Relaxed structures from a DFT study of Ag substituting for Ru at the Σ5 (310)[001] symmetric tilt grain boundary in CsCl-type RuAl

They can include metastable forms and reference structures, such as a clean host or a free molecule. Learned potentials proposed many of the starting structures, and made any amorphous part.

A periodic cell (AgAl78Ru77), relaxed in r2SCAN with the first 24 atoms held:
156
Lattice="8.9491 0 0 0 9.4332 0 0 0 25.0331" pbc="T T T"
Ru 1.492 8.683 0.612
Ru 4.475 8.683 0.612
Ru 7.458 8.683 0.612
Al 0 4.099 0.861
Al 2.983 4.099 0.861
Al 5.966 4.099 0.861
Ru 1.492 5.923 1.692
Ru 4.475 5.923 1.692
Ru 7.458 5.923 1.692
Al 0 0.98 1.961
Al 2.983 0.98 1.961
Al 5.966 0.98 1.961
Al 0 8.631 23.527
Al 2.983 8.631 23.527
Al 5.966 8.631 23.527
Ru 1.492 3.82 23.87
Ru 4.475 3.82 23.87
Ru 7.458 3.82 23.87
Al 0 1.786 24.472
Al 2.983 1.786 24.472
Al 5.966 1.786 24.472
Ru 0 6.539 24.729
Ru 2.983 6.539 24.729
Ru 5.966 6.539 24.729
Ru 1.492 2.963 2.543
Ru 4.475 2.964 2.543
Ru 7.458 2.963 2.543
Al 0 7.757 2.627
Al 2.982 7.757 2.626
Al 5.967 7.757 2.626
Al 0 4.817 3.62
Al 2.984 4.819 3.618
Al 5.966 4.818 3.619
Ru 1.491 0.112 3.687
Ru 4.475 0.112 3.685
Ru 7.458 0.113 3.687
Al 0.001 2.044 4.537
Al 2.986 2.044 4.537
Al 5.965 2.044 4.536
Ru 1.492 6.733 4.479
Ru 4.475 6.734 4.478
Ru 7.457 6.733 4.479
Ru 1.496 3.891 5.485
Ru 4.475 3.891 5.487
Ru 7.456 3.891 5.485
Al 0 8.575 5.547
Al 2.985 8.575 5.546
Al 5.965 8.575 5.546
Ru 1.497 1.066 6.43
Ru 4.476 1.066 6.436
Ru 7.455 1.067 6.43
Al 0.002 5.823 6.354
Al 2.993 5.823 6.354
Al 5.958 5.823 6.355
Al 0.002 2.92 7.377
Al 2.994 2.915 7.395
Al 5.959 2.915 7.395
Ru 1.498 7.652 7.402
Ru 4.476 7.655 7.409
Ru 7.454 7.651 7.401
Ru 1.504 4.87 8.211
Ru 4.477 4.86 8.237
Ru 7.45 4.87 8.211
Al 0.002 0.139 8.296
Al 2.993 0.151 8.31
Al 5.961 0.151 8.31
Ru 1.488 2.025 9.339
Ru 7.467 2.025 9.338
Al 2.994 6.648 9.302
Al 5.959 6.648 9.301
Al 0.002 6.655 9.291
Ru 4.478 2.043 9.411
Al 0.003 4.024 9.935
Al 2.972 3.994 10.006
Al 5.982 3.994 10.005
Ru 1.501 8.514 10.164
Ru 4.477 8.517 10.192
Ru 7.454 8.513 10.164
Al 0.003 0.802 11.002
Al 2.971 0.849 11.028
Al 5.985 0.849 11.028
Ru 1.496 5.679 11.323
Ru 7.457 5.677 11.323
Ru 4.477 5.623 11.363
Al 0.002 7.726 11.981
Al 2.963 7.713 11.975
Al 5.992 7.713 11.975
Ag 0.001 2.941 12.108
Ru 3.157 2.964 12.213
Ru 5.795 2.965 12.211
Ru 1.526 0.41 13.086
Ru 7.43 0.406 13.085
Ru 4.478 0.749 13.143
Al 0.003 5.348 13.387
Al 2.975 5.337 13.381
Al 5.979 5.338 13.381
Ru 1.525 3.513 14.232
Ru 7.428 3.514 14.231
Ru 4.477 3.487 14.321
Al 0.003 8.373 14.518
Al 3.009 8.392 14.505
Al 5.945 8.391 14.506
Al 0.001 1.63 15.05
Al 2.947 1.618 15.096
Al 6.008 1.618 15.096
Ru 1.497 6.438 15.108
Ru 4.477 6.422 15.089
Ru 7.457 6.437 15.108
Al 0.002 4.58 16.14
Al 2.957 4.586 16.156
Al 5.997 4.586 16.156
Ru 1.492 9.3 16.221
Ru 4.477 9.315 16.222
Ru 7.462 9.299 16.221
Ru 1.492 2.666 16.997
Ru 4.476 2.666 16.991
Ru 7.461 2.666 16.998
Al 0.002 7.372 17.082
Al 2.985 7.375 17.08
Al 5.967 7.374 17.08
Ru 1.49 5.525 18.022
Ru 4.476 5.523 18.012
Ru 7.462 5.525 18.022
Al 2.979 0.849 18.081
Al 5.973 0.849 18.081
Al 0.001 0.852 18.074
Al 0.001 3.603 18.884
Al 2.982 3.605 18.883
Al 5.968 3.605 18.883
Ru 1.491 8.365 18.964
Ru 4.475 8.365 18.959
Ru 7.46 8.365 18.965
Ru 1.49 1.788 19.933
Ru 4.475 1.791 19.931
Ru 7.46 1.788 19.933
Al 0.001 6.521 19.92
Al 2.986 6.52 19.915
Al 5.964 6.52 19.914
Ru 1.492 4.59 20.76
Ru 4.475 4.588 20.761
Ru 7.457 4.59 20.76
Al 0.001 9.302 20.827
Al 2.983 9.303 20.824
Al 5.966 9.303 20.824
Al 0 2.816 21.819
Al 2.983 2.816 21.82
Al 5.967 2.816 21.819
Ru 1.493 7.436 21.876
Ru 4.475 7.437 21.875
Ru 7.457 7.436 21.876
Al 0 5.477 22.532
Al 2.984 5.477 22.532
Al 5.966 5.477 22.532
Ru 1.492 0.948 22.702
Ru 4.475 0.948 22.702
Ru 7.458 0.948 22.702

A periodic cell (AgAl78Ru77), relaxed in r2SCAN with the first 24 atoms held:
156
Lattice="8.9491 0 0 0 9.4332 0 0 0 25.0331" pbc="T T T"
Ru 1.492 8.683 0.612
Ru 4.475 8.683 0.612
Ru 7.458 8.683 0.612
Al 0 4.099 0.861
Al 2.983 4.099 0.861
Al 5.966 4.099 0.861
Ru 1.492 5.923 1.692
Ru 4.475 5.923 1.692
Ru 7.458 5.923 1.692
Al 0 0.98 1.961
Al 2.983 0.98 1.961
Al 5.966 0.98 1.961
Al 0 8.631 23.527
Al 2.983 8.631 23.527
Al 5.966 8.631 23.527
Ru 1.492 3.82 23.87
Ru 4.475 3.82 23.87
Ru 7.458 3.82 23.87
Al 0 1.786 24.472
Al 2.983 1.786 24.472
Al 5.966 1.786 24.472
Ru 0 6.539 24.729
Ru 2.983 6.539 24.729
Ru 5.966 6.539 24.729
Ru 1.492 2.96 2.537
Ru 4.474 2.96 2.535
Ru 7.458 2.96 2.535
Al 0 7.753 2.625
Al 2.983 7.753 2.625
Al 5.966 7.754 2.624
Al 0.001 4.813 3.614
Al 2.982 4.813 3.614
Al 5.967 4.813 3.613
Ru 1.492 0.104 3.68
Ru 4.475 0.105 3.68
Ru 7.457 0.105 3.68
Al 0.001 2.036 4.529
Al 2.984 2.036 4.529
Al 5.967 2.035 4.529
Ru 1.491 6.724 4.477
Ru 4.475 6.724 4.474
Ru 7.457 6.724 4.475
Ru 1.492 3.879 5.476
Ru 4.476 3.879 5.473
Ru 7.458 3.879 5.473
Al 0 8.559 5.539
Al 2.984 8.559 5.538
Al 5.967 8.559 5.539
Al 2.988 5.806 6.349
Al 5.967 5.807 6.35
Al 8.946 5.806 6.349
Ru 1.493 1.048 6.417
Ru 4.476 1.048 6.418
Ru 7.459 1.048 6.418
Al 2.988 2.898 7.369
Al 5.968 2.898 7.368
Al 8.948 2.898 7.369
Ru 1.493 7.633 7.394
Ru 4.476 7.635 7.398
Ru 7.459 7.635 7.398
Ru 1.494 4.845 8.207
Ru 4.48 4.839 8.213
Ru 7.457 4.839 8.214
Al 0.002 0.121 8.29
Al 2.985 0.122 8.29
Al 5.968 0.123 8.292
Ru 1.494 1.991 9.325
Ru 4.48 2.001 9.331
Ru 7.457 2.001 9.331
Al 2.99 6.624 9.28
Al 5.968 6.626 9.282
Al 8.946 6.624 9.28
Al 5.969 3.948 9.978
Al 0.015 3.962 9.958
Al 2.973 3.963 9.957
Ru 1.494 8.484 10.187
Ru 4.479 8.502 10.177
Ru 7.458 8.501 10.177
Al 5.969 0.834 11.019
Al 2.996 0.852 10.984
Al 8.942 0.851 10.983
Ru 1.494 5.616 11.347
Ru 4.478 5.588 11.317
Ru 7.457 5.589 11.318
Al 3.034 7.635 11.935
Al 8.902 7.636 11.935
Al 5.968 7.664 11.949
Ru 5.964 2.943 12.197
Ru 3.052 2.999 12.153
Ru 8.882 2.997 12.154
Ru 4.463 0.671 13.132
Ru 7.475 0.672 13.132
Ag 1.494 0.749 13.187
Al 5.967 5.348 13.389
Al 3.011 5.356 13.391
Al 8.926 5.356 13.39
Ru 1.492 3.533 14.181
Ru 4.484 3.5 14.231
Ru 7.449 3.501 14.229
Al 3.041 8.385 14.511
Al 5.968 8.413 14.494
Al 8.895 8.386 14.511
Ru 4.489 6.436 15.128
Ru 7.447 6.436 15.126
Ru 1.494 6.463 15.067
Al 3.032 1.707 15.223
Al 5.968 1.66 15.152
Al 8.903 1.707 15.223
Al 0.005 4.591 16.15
Al 2.981 4.59 16.15
Al 5.968 4.592 16.165
Ru 1.494 9.321 16.19
Ru 4.482 9.311 16.224
Ru 7.454 9.311 16.224
Ru 1.493 2.696 17.017
Ru 4.492 2.702 17.044
Ru 7.444 2.703 17.043
Al 0.007 7.388 17.078
Al 2.978 7.388 17.078
Al 5.968 7.388 17.095
Ru 1.493 5.545 18.016
Ru 4.471 5.542 18.029
Ru 7.464 5.542 18.028
Al 0.001 0.865 18.075
Al 2.984 0.865 18.075
Al 5.967 0.858 18.087
Al 0.005 3.625 18.902
Al 2.979 3.625 18.903
Al 5.967 3.634 18.921
Ru 1.492 8.378 18.962
Ru 4.471 8.378 18.969
Ru 7.462 8.378 18.968
Ru 1.492 1.795 19.935
Ru 4.473 1.798 19.939
Ru 7.46 1.798 19.939
Al 0.003 6.53 19.919
Al 2.982 6.53 19.919
Al 5.967 6.53 19.921
Ru 1.492 4.6 20.771
Ru 4.472 4.6 20.774
Ru 7.46 4.6 20.774
Al 0.002 9.312 20.828
Al 2.982 9.312 20.828
Al 5.966 9.311 20.828
Al 0.002 2.819 21.822
Al 2.981 2.819 21.822
Al 5.966 2.821 21.823
Ru 1.492 7.445 21.873
Ru 4.475 7.442 21.878
Ru 7.458 7.442 21.878
Al 0.002 5.484 22.538
Al 2.981 5.484 22.538
Al 5.966 5.483 22.538
Ru 1.492 0.95 22.706
Ru 4.475 0.95 22.705
Ru 7.457 0.95 22.705

A periodic cell (AgAl78Ru77), relaxed in r2SCAN with the first 24 atoms held:
156
Lattice="8.9491 0 0 0 9.4332 0 0 0 25.0331" pbc="T T T"
Ru 1.492 8.683 0.612
Ru 4.475 8.683 0.612
Ru 7.458 8.683 0.612
Al 0 4.099 0.861
Al 2.983 4.099 0.861
Al 5.966 4.099 0.861
Ru 1.492 5.923 1.692
Ru 4.475 5.923 1.692
Ru 7.458 5.923 1.692
Al 0 0.98 1.961
Al 2.983 0.98 1.961
Al 5.966 0.98 1.961
Al 0 8.631 23.527
Al 2.983 8.631 23.527
Al 5.966 8.631 23.527
Ru 1.492 3.82 23.87
Ru 4.475 3.82 23.87
Ru 7.458 3.82 23.87
Al 0 1.786 24.472
Al 2.983 1.786 24.472
Al 5.966 1.786 24.472
Ru 0 6.539 24.729
Ru 2.983 6.539 24.729
Ru 5.966 6.539 24.729
Ru 1.492 2.957 2.539
Ru 4.475 2.957 2.536
Ru 7.458 2.957 2.536
Al 2.981 7.75 2.634
Al 5.966 7.749 2.632
Al 0.003 7.75 2.634
Al 0.005 4.811 3.613
Al 2.979 4.811 3.613
Al 5.966 4.821 3.596
Ru 1.492 0.105 3.69
Ru 4.474 0.099 3.679
Ru 7.459 0.099 3.68
Al 2.986 2.023 4.537
Al 5.966 2.014 4.534
Al 8.947 2.023 4.537
Ru 1.491 6.715 4.489
Ru 4.47 6.714 4.483
Ru 7.461 6.714 4.483
Ru 4.489 3.872 5.447
Ru 7.443 3.872 5.447
Ru 1.492 3.861 5.474
Al 2.986 8.545 5.549
Al 8.946 8.544 5.549
Al 5.966 8.553 5.535
Ru 4.473 1.036 6.435
Ru 7.461 1.035 6.435
Al 0.005 5.771 6.37
Al 2.98 5.771 6.37
Al 5.966 5.764 6.35
Ru 1.492 1.038 6.465
Al 3.057 2.937 7.298
Al 8.877 2.937 7.297
Al 5.967 2.896 7.375
Ru 1.492 7.603 7.406
Ru 4.498 7.588 7.389
Ru 7.435 7.588 7.39
Ru 4.481 4.824 8.246
Ru 7.454 4.825 8.246
Al 3.054 0.013 8.264
Al 8.88 0.012 8.264
Al 5.967 0.099 8.298
Ru 1.493 4.765 8.27
Ag 1.493 1.976 9.322
Al 0.008 6.62 9.284
Al 2.977 6.62 9.284
Al 5.967 6.609 9.311
Ru 4.433 1.978 9.354
Ru 7.502 1.978 9.353
Al 5.968 3.934 10.017
Al 3.052 4.007 10.056
Al 8.883 4.008 10.056
Ru 1.493 8.533 10.18
Ru 4.481 8.479 10.191
Ru 7.454 8.479 10.191
Al 5.968 0.819 11.011
Al 3.047 0.776 11.094
Al 8.888 0.775 11.094
Ru 1.493 5.617 11.333
Ru 4.488 5.64 11.362
Ru 7.447 5.64 11.363
Al 0.016 7.639 11.956
Al 2.97 7.639 11.956
Al 5.967 7.672 11.985
Ru 3.019 2.907 12.229
Ru 5.965 2.908 12.227
Ru 8.914 2.906 12.228
Ru 1.494 0.74 13.132
Ru 4.501 0.765 13.173
Ru 7.436 0.765 13.173
Al 0.004 5.337 13.383
Al 2.983 5.337 13.383
Al 5.967 5.335 13.396
Ru 1.493 3.511 14.223
Ru 4.474 3.508 14.236
Ru 7.46 3.508 14.235
Al 5.968 8.448 14.505
Al 2.989 8.453 14.484
Al 8.946 8.453 14.484
Ru 1.493 6.477 15.068
Ru 4.474 6.473 15.071
Ru 7.461 6.474 15.07
Al 0.004 1.681 15.164
Al 2.982 1.68 15.164
Al 5.968 1.687 15.189
Al 0.004 4.627 16.149
Al 2.982 4.627 16.15
Al 5.968 4.627 16.156
Ru 1.493 9.329 16.21
Ru 4.474 9.329 16.221
Ru 7.462 9.329 16.221
Ru 1.493 2.717 17.014
Ru 4.473 2.719 17.02
Ru 7.463 2.719 17.02
Al 0.003 7.4 17.063
Al 2.983 7.4 17.064
Al 5.968 7.398 17.067
Ru 1.493 5.56 18.016
Ru 4.475 5.56 18.017
Ru 7.46 5.56 18.017
Al 0.004 0.881 18.076
Al 2.981 0.881 18.076
Al 5.968 0.883 18.076
Al 0.003 3.639 18.897
Al 2.982 3.639 18.897
Al 5.967 3.639 18.897
Ru 1.492 8.39 18.954
Ru 4.475 8.39 18.955
Ru 7.458 8.39 18.955
Ru 1.492 1.809 19.935
Ru 4.475 1.809 19.935
Ru 7.458 1.809 19.935
Al 0.001 6.543 19.915
Al 2.983 6.543 19.915
Al 5.967 6.543 19.916
Ru 1.492 4.608 20.765
Ru 4.475 4.608 20.765
Ru 7.458 4.608 20.764
Al 0 9.317 20.822
Al 2.983 9.317 20.822
Al 5.966 9.318 20.822
Al 0.001 2.827 21.822
Al 2.983 2.827 21.821
Al 5.966 2.826 21.821
Ru 1.492 7.448 21.872
Ru 4.475 7.448 21.873
Ru 7.458 7.448 21.873
Al 0 5.487 22.534
Al 2.984 5.487 22.534
Al 5.966 5.487 22.534
Ru 1.492 0.953 22.702
Ru 4.474 0.953 22.702
Ru 7.458 0.952 22.702

A periodic cell (AgAl78Ru77), relaxed in r2SCAN with the first 24 atoms held:
156
Lattice="8.9491 0 0 0 9.4332 0 0 0 25.0331" pbc="T T T"
Ru 1.492 8.683 0.612
Ru 4.475 8.683 0.612
Ru 7.458 8.683 0.612
Al 0 4.099 0.861
Al 2.983 4.099 0.861
Al 5.966 4.099 0.861
Ru 1.492 5.923 1.692
Ru 4.475 5.923 1.692
Ru 7.458 5.923 1.692
Al 0 0.98 1.961
Al 2.983 0.98 1.961
Al 5.966 0.98 1.961
Al 0 8.631 23.527
Al 2.983 8.631 23.527
Al 5.966 8.631 23.527
Ru 1.492 3.82 23.87
Ru 4.475 3.82 23.87
Ru 7.458 3.82 23.87
Al 0 1.786 24.472
Al 2.983 1.786 24.472
Al 5.966 1.786 24.472
Ru 0 6.539 24.729
Ru 2.983 6.539 24.729
Ru 5.966 6.539 24.729
Ru 1.492 2.959 2.539
Ru 4.475 2.959 2.537
Ru 7.458 2.959 2.537
Al 0.002 7.75 2.627
Al 2.982 7.75 2.628
Al 5.966 7.751 2.627
Al 0.001 4.81 3.615
Al 2.982 4.811 3.615
Al 5.966 4.811 3.615
Ru 1.492 0.103 3.678
Ru 4.473 0.103 3.675
Ru 7.46 0.103 3.676
Al 0.001 2.033 4.53
Al 2.983 2.032 4.53
Al 5.967 2.032 4.529
Ru 1.491 6.716 4.482
Ru 4.473 6.717 4.477
Ru 7.46 6.717 4.477
Ru 1.492 3.873 5.475
Ru 4.475 3.873 5.475
Ru 7.459 3.873 5.475
Al 0.005 8.555 5.535
Al 2.979 8.555 5.535
Al 5.966 8.563 5.514
Ru 1.493 1.047 6.42
Ru 4.474 1.043 6.415
Ru 7.46 1.043 6.415
Al 0 5.793 6.365
Al 2.985 5.793 6.365
Al 5.967 5.787 6.353
Al 0 2.893 7.372
Al 2.986 2.893 7.372
Al 5.967 2.891 7.37
Ru 1.493 7.628 7.398
Ru 4.494 7.634 7.368
Ru 7.44 7.634 7.369
Ru 4.486 4.823 8.234
Ru 7.45 4.823 8.234
Al 0.004 0.104 8.284
Al 2.983 0.104 8.284
Al 5.967 0.107 8.281
Ru 1.493 4.827 8.253
Al 3.046 6.65 9.195
Al 8.889 6.65 9.196
Ru 1.494 1.988 9.329
Ru 4.491 1.967 9.323
Ru 7.445 1.966 9.322
Al 5.967 6.622 9.278
Al 3.044 3.885 9.975
Al 5.968 3.944 10.02
Al 8.892 3.884 9.975
Ru 1.493 8.457 10.207
Ru 4.477 8.495 10.17
Ru 7.459 8.495 10.17
Al 0.013 0.83 10.986
Al 2.975 0.83 10.986
Al 5.968 0.816 11.008
Ag 1.493 5.61 11.238
Ru 4.433 5.639 11.363
Ru 7.502 5.638 11.365
Al 5.968 7.667 11.945
Al 3.067 7.773 12.013
Al 8.867 7.773 12.013
Ru 2.994 2.899 12.231
Ru 5.966 2.898 12.224
Ru 8.939 2.899 12.231
Ru 1.494 0.71 13.129
Ru 4.467 0.744 13.125
Ru 7.471 0.742 13.125
Al 0.009 5.365 13.441
Al 2.979 5.365 13.44
Al 5.967 5.35 13.382
Ru 1.493 3.508 14.231
Ru 4.478 3.512 14.229
Ru 7.457 3.513 14.228
Al 0.021 8.426 14.519
Al 2.967 8.425 14.519
Al 5.968 8.44 14.483
Ru 4.481 6.467 15.105
Ru 7.455 6.467 15.103
Al 0.003 1.672 15.158
Al 2.983 1.671 15.158
Al 5.968 1.675 15.155
Ru 1.494 6.459 15.151
Al 0 4.608 16.171
Al 2.987 4.608 16.172
Al 5.968 4.615 16.161
Ru 1.494 9.328 16.235
Ru 4.479 9.325 16.21
Ru 7.458 9.325 16.21
Ru 1.494 2.705 17.023
Ru 4.478 2.706 17.015
Ru 7.458 2.706 17.015
Al 2.992 7.399 17.094
Al 5.968 7.4 17.079
Al 8.943 7.399 17.094
Ru 1.493 5.547 18.044
Ru 4.478 5.551 18.028
Ru 7.458 5.551 18.028
Al 2.991 0.874 18.082
Al 5.968 0.872 18.075
Al 8.944 0.874 18.082
Al 2.988 3.628 18.902
Al 5.967 3.629 18.899
Al 8.946 3.628 18.902
Ru 1.492 8.388 18.967
Ru 4.478 8.388 18.965
Ru 7.456 8.388 18.965
Ru 1.492 1.804 19.939
Ru 4.477 1.804 19.938
Ru 7.456 1.804 19.937
Al 2.987 6.54 19.925
Al 5.967 6.539 19.922
Al 8.947 6.54 19.925
Ru 1.492 4.602 20.772
Ru 4.476 4.604 20.769
Ru 7.457 4.604 20.769
Al -0.001 9.315 20.828
Al 2.985 9.315 20.828
Al 5.967 9.316 20.829
Al 2.985 2.823 21.823
Al 5.967 2.824 21.824
Al 8.948 2.823 21.823
Ru 1.492 7.445 21.879
Ru 4.475 7.445 21.878
Ru 7.458 7.445 21.878
Al 0 5.484 22.537
Al 2.984 5.484 22.537
Al 5.966 5.485 22.537
Ru 1.492 0.952 22.704
Ru 4.475 0.951 22.705
Ru 7.458 0.951 22.705

A periodic cell (AgAl78Ru77), relaxed in r2SCAN with the first 24 atoms held:
156
Lattice="8.9491 0 0 0 9.4332 0 0 0 25.0331" pbc="T T T"
Ru 1.492 8.683 0.612
Ru 4.475 8.683 0.612
Ru 7.458 8.683 0.612
Al 0 4.099 0.861
Al 2.983 4.099 0.861
Al 5.966 4.099 0.861
Ru 1.492 5.923 1.692
Ru 4.475 5.923 1.692
Ru 7.458 5.923 1.692
Al 0 0.98 1.961
Al 2.983 0.98 1.961
Al 5.966 0.98 1.961
Al 0 8.631 23.527
Al 2.983 8.631 23.527
Al 5.966 8.631 23.527
Ru 1.492 3.82 23.87
Ru 4.475 3.82 23.87
Ru 7.458 3.82 23.87
Al 0 1.786 24.472
Al 2.983 1.786 24.472
Al 5.966 1.786 24.472
Ru 0 6.539 24.729
Ru 2.983 6.539 24.729
Ru 5.966 6.539 24.729
Ru 1.492 2.958 2.535
Ru 4.475 2.958 2.536
Ru 7.458 2.958 2.536
Al 0 7.752 2.625
Al 2.983 7.752 2.625
Al 5.966 7.753 2.624
Al -0.001 4.808 3.615
Al 2.984 4.808 3.615
Al 5.966 4.807 3.615
Ru 1.492 0.103 3.68
Ru 4.475 0.102 3.68
Ru 7.458 0.102 3.679
Al 0 2.032 4.529
Al 2.985 2.032 4.529
Al 5.967 2.032 4.53
Ru 1.491 6.718 4.475
Ru 4.476 6.718 4.475
Ru 7.457 6.718 4.475
Ru 1.492 3.871 5.473
Ru 4.476 3.873 5.477
Ru 7.458 3.872 5.477
Al 0 8.552 5.536
Al 2.984 8.552 5.536
Al 5.967 8.553 5.536
Ru 1.493 1.041 6.416
Ru 4.475 1.041 6.417
Ru 7.46 1.041 6.417
Al -0.001 5.797 6.351
Al 2.986 5.797 6.351
Al 5.967 5.797 6.355
Al 0.002 2.886 7.375
Al 2.984 2.886 7.375
Al 5.968 2.887 7.376
Ru 1.493 7.625 7.392
Ru 4.476 7.627 7.392
Ru 7.459 7.627 7.392
Ru 1.494 4.822 8.207
Ru 4.476 4.823 8.217
Ru 7.46 4.823 8.216
Al 0.005 0.117 8.286
Al 2.982 0.117 8.286
Al 5.968 0.12 8.284
Ru 1.494 1.985 9.34
Ru 4.476 1.984 9.336
Ru 7.462 1.984 9.336
Al 0.002 6.608 9.27
Al 2.985 6.608 9.27
Al 5.968 6.609 9.269
Al 0.003 3.944 9.985
Al 2.984 3.944 9.985
Al 5.968 3.941 9.983
Ru 1.494 8.486 10.157
Ru 4.479 8.487 10.16
Ru 7.458 8.487 10.16
Al 0.003 0.802 11.007
Al 2.986 0.802 11.007
Al 5.969 0.815 11.002
Ru 1.493 5.616 11.29
Ru 4.487 5.611 11.306
Ru 7.449 5.611 11.307
Al 0.002 7.636 11.914
Al 2.985 7.636 11.914
Al 5.968 7.65 11.921
Ru 0.005 2.905 12.19
Ru 2.979 2.906 12.19
Ru 5.966 2.925 12.195
Ru 1.494 0.74 13.135
Ru 4.489 0.798 13.127
Ru 7.449 0.798 13.127
Al 2.99 5.328 13.309
Al 8.946 5.328 13.309
Al 5.968 5.359 13.378
Ru 1.493 3.54 14.213
Ru 4.471 3.524 14.206
Ru 7.464 3.524 14.206
Al 3.043 8.507 14.426
Al 8.892 8.507 14.426
Al 5.968 8.443 14.464
Al 5.968 1.694 15.147
Ru 4.427 6.477 15.064
Ru 7.509 6.478 15.065
Al 0.002 1.691 15.159
Al 2.984 1.691 15.16
Ag 1.493 6.459 15.199
Al 5.968 4.606 16.143
Al 3.045 4.53 16.191
Al 8.891 4.53 16.191
Ru 1.493 9.277 16.178
Ru 4.481 9.326 16.197
Ru 7.454 9.326 16.197
Ru 1.493 2.694 17.011
Ru 4.495 2.683 17.029
Ru 7.441 2.683 17.029
Al 5.967 7.408 17.075
Al 3.058 7.449 17.165
Al 8.877 7.448 17.165
Ru 1.493 5.553 18.011
Ru 4.478 5.551 18.011
Ru 7.457 5.551 18.011
Al 0.002 0.856 18.067
Al 2.983 0.856 18.067
Al 5.967 0.852 18.081
Al 2.986 3.626 18.895
Al 5.967 3.633 18.905
Al 8.948 3.626 18.895
Ru 1.492 8.383 18.967
Ru 4.492 8.393 18.993
Ru 7.441 8.393 18.992
Ru 1.492 1.803 19.929
Ru 4.472 1.803 19.933
Ru 7.461 1.803 19.932
Al 2.99 6.536 19.921
Al 5.967 6.526 19.921
Al 8.944 6.537 19.921
Ru 1.492 4.605 20.768
Ru 4.474 4.602 20.77
Ru 7.459 4.602 20.77
Al 0.003 9.319 20.831
Al 2.98 9.319 20.831
Al 5.966 9.329 20.848
Al 0.002 2.822 21.817
Al 2.982 2.822 21.818
Al 5.967 2.821 21.818
Ru 1.492 7.446 21.877
Ru 4.475 7.445 21.88
Ru 7.458 7.445 21.881
Al 0.002 5.484 22.535
Al 2.982 5.484 22.536
Al 5.967 5.483 22.536
Ru 1.492 0.953 22.705
Ru 4.473 0.953 22.708
Ru 7.459 0.953 22.708
